Relaxed structures from a DFT study of P on N's site in GaN (P63mc)

They can include metastable forms, forms that only their symmetry keeps from distorting, and reference structures, such as a clean host or a free molecule. Many lattices were held, and may come from another functional. Learned potentials proposed many of the starting structures, and made any amorphous part.

A supercell with the defect (78 Ga, 77 N and 1 P atoms), relaxed in r2SCAN:
156
Lattice="11.1438 -2.7574 5.1846 -1.592 -8.2721 10.3692 6.3679 -5.5148 -10.3692" pbc="T T T"
N 7.957 -6.435 -8.414
Ga 6.357 -7.355 -7.794
N 6.358 -7.352 -5.848
N 9.567 -7.362 -5.842
N 12.732 -7.345 -5.802
N 4.761 -4.606 -5.847
Ga 6.375 -9.178 -5.185
Ga 9.552 -9.191 -5.177
Ga 7.963 -6.459 -5.246
Ga 4.777 -6.434 -5.188
Ga 11.138 -6.43 -5.177
N 7.96 -6.481 -3.313
N 6.326 -3.655 -3.313
N 6.369 -9.193 -3.234
N 9.554 -9.198 -3.228
N 12.735 -9.191 -3.233
N 15.909 -9.198 -3.245
N 4.781 -6.431 -3.231
N 11.134 -6.429 -3.223
N 3.176 -3.675 -3.236
Ga 7.96 -4.596 -2.867
Ga 4.777 -10.106 -2.593
Ga 7.959 -10.11 -2.592
Ga 11.148 -10.115 -2.594
Ga 14.323 -10.113 -2.593
Ga 6.374 -7.353 -2.598
Ga 9.543 -7.357 -2.593
Ga 12.728 -7.353 -2.59
Ga 15.906 -7.362 -2.609
Ga 4.774 -4.588 -2.599
P 7.962 -4.595 -0.656
N 6.36 -12.869 -0.636
N 4.755 -10.135 -0.642
N 7.956 -10.116 -0.638
N 11.167 -10.136 -0.644
N 14.33 -10.11 -0.639
N 3.183 -7.352 -0.639
N 6.33 -7.421 -0.642
N 9.586 -7.425 -0.638
N 12.733 -7.354 -0.637
N 4.694 -4.59 -0.641
N 11.229 -4.59 -0.637
N 3.171 -1.834 -0.636
Ga 4.765 -11.96 0.006
Ga 11.156 -11.964 -0.003
Ga 7.949 -11.946 0
Ga 14.33 -11.947 -0.001
Ga 6.341 -9.239 -0.002
Ga 9.58 -9.245 0
Ga 12.741 -9.192 -0.001
Ga 4.777 -6.432 0.003
Ga 11.139 -6.433 0.003
Ga 14.326 -6.436 -0.004
Ga 3.124 -3.676 0.002
Ga 1.584 -0.916 0.006
Ga 7.958 -6.667 0.088
Ga 6.165 -3.564 0.088
N 9.547 -14.7 1.949
N 11.15 -11.954 1.947
N 3.183 -9.189 1.946
N 6.363 -9.199 1.948
N 4.769 -11.953 1.956
N 7.958 -11.947 1.952
N 14.33 -11.947 1.953
N 9.562 -9.203 1.952
N 12.738 -9.194 1.952
N 7.957 -6.485 2.018
N 1.593 -6.432 1.953
N 4.777 -6.433 1.959
N 11.137 -6.433 1.957
N 3.17 -3.68 1.953
N 6.324 -3.654 2.019
N 9.591 -3.656 2.021
Ga 6.366 -12.868 2.585
Ga 9.556 -12.865 2.581
Ga 12.739 -12.868 2.591
Ga 4.77 -10.109 2.582
Ga 7.961 -10.104 2.581
Ga 11.151 -10.119 2.594
Ga 14.332 -10.108 2.593
Ga 3.181 -7.354 2.591
Ga 6.347 -7.372 2.623
Ga 9.566 -7.373 2.621
Ga 12.732 -7.356 2.587
Ga 1.583 -4.596 2.599
Ga 4.75 -4.603 2.623
Ga 7.956 -4.599 2.559
Ga 11.167 -4.604 2.621
Ga 3.186 -1.841 2.582
Ga 6.359 -1.816 2.623
N 6.37 -12.865 4.539
N 9.567 -12.874 4.526
N 12.735 -12.868 4.543
N 1.628 -10.114 4.542
N 4.784 -10.097 4.526
N 7.965 -10.094 4.526
N 11.144 -10.115 4.545
N 3.187 -7.35 4.545
N 12.702 -7.36 4.539
N 1.594 -4.59 4.549
N 7.952 -4.601 4.527
N 14.316 -15.625 4.565
N 6.358 -7.362 4.567
N 9.548 -7.359 4.563
N 4.769 -4.603 4.567
N 11.143 -4.602 4.565
Ga 4.749 -11.936 5.123
Ga 7.987 -11.932 5.126
Ga 12.729 -14.7 5.195
Ga 11.148 -11.951 5.185
Ga 14.323 -11.948 5.18
Ga 3.201 -9.186 5.186
Ga 6.373 -9.201 5.192
Ga 9.556 -9.195 5.192
Ga 12.733 -9.194 5.184
Ga 1.602 -6.426 5.187
Ga 4.773 -6.439 5.2
Ga 7.952 -6.434 5.181
Ga 11.13 -6.44 5.195
Ga 6.367 -3.679 5.181
Ga 9.538 -3.685 5.173
N 12.727 -14.703 7.142
N 8.003 -11.926 7.058
N 11.151 -11.947 7.136
N 3.186 -9.187 7.137
N 6.372 -9.205 7.146
N 9.558 -9.19 7.141
N 1.593 -6.433 7.139
N 4.778 -6.442 7.147
N 7.955 -6.436 7.137
N 11.14 -6.437 7.14
Ga 9.553 -12.859 7.776
Ga 12.74 -12.866 7.777
Ga 1.599 -10.112 7.779
Ga 4.772 -10.117 7.775
Ga 7.97 -10.118 7.778
Ga 11.148 -10.11 7.778
Ga 0.003 -7.351 7.78
Ga 3.182 -7.351 7.778
Ga 6.371 -7.363 7.78
Ga 9.549 -7.351 7.775
N 11.16 -10.102 9.734
N 4.733 -10.047 9.73
N 8.01 -10.048 9.734
N 6.377 -7.364 9.733
N 3.173 -7.328 9.729
N 9.564 -7.325 9.727
Ga 11.205 -11.942 10.374
Ga 6.372 -9.202 10.374
Ga 3.152 -9.15 10.368
Ga 9.589 -9.145 10.374
Ga 8.164 -11.836 10.46
N 11.154 -11.947 12.328
N 6.368 -9.197 12.33
N 9.558 -9.185 12.327
Ga 7.966 -10.089 12.991
